Relaxed crystal structures

CeHfO4 (C2/c), relaxed in r2SCAN:
{"group": "C2/c", "cell": {"a": 7.15, "b": 10.943, "c": 5.211, "beta": 131.22}, "sites": [["Ce", "4e", 0, 0.1345, 0.25], ["Hf", "4e", 0, 0.5994, 0.25], ["O", "8f", 0.1744, 0.281, 0.6718], ["O", "8f", 0.2415, 0.4752, 0.2336]]}
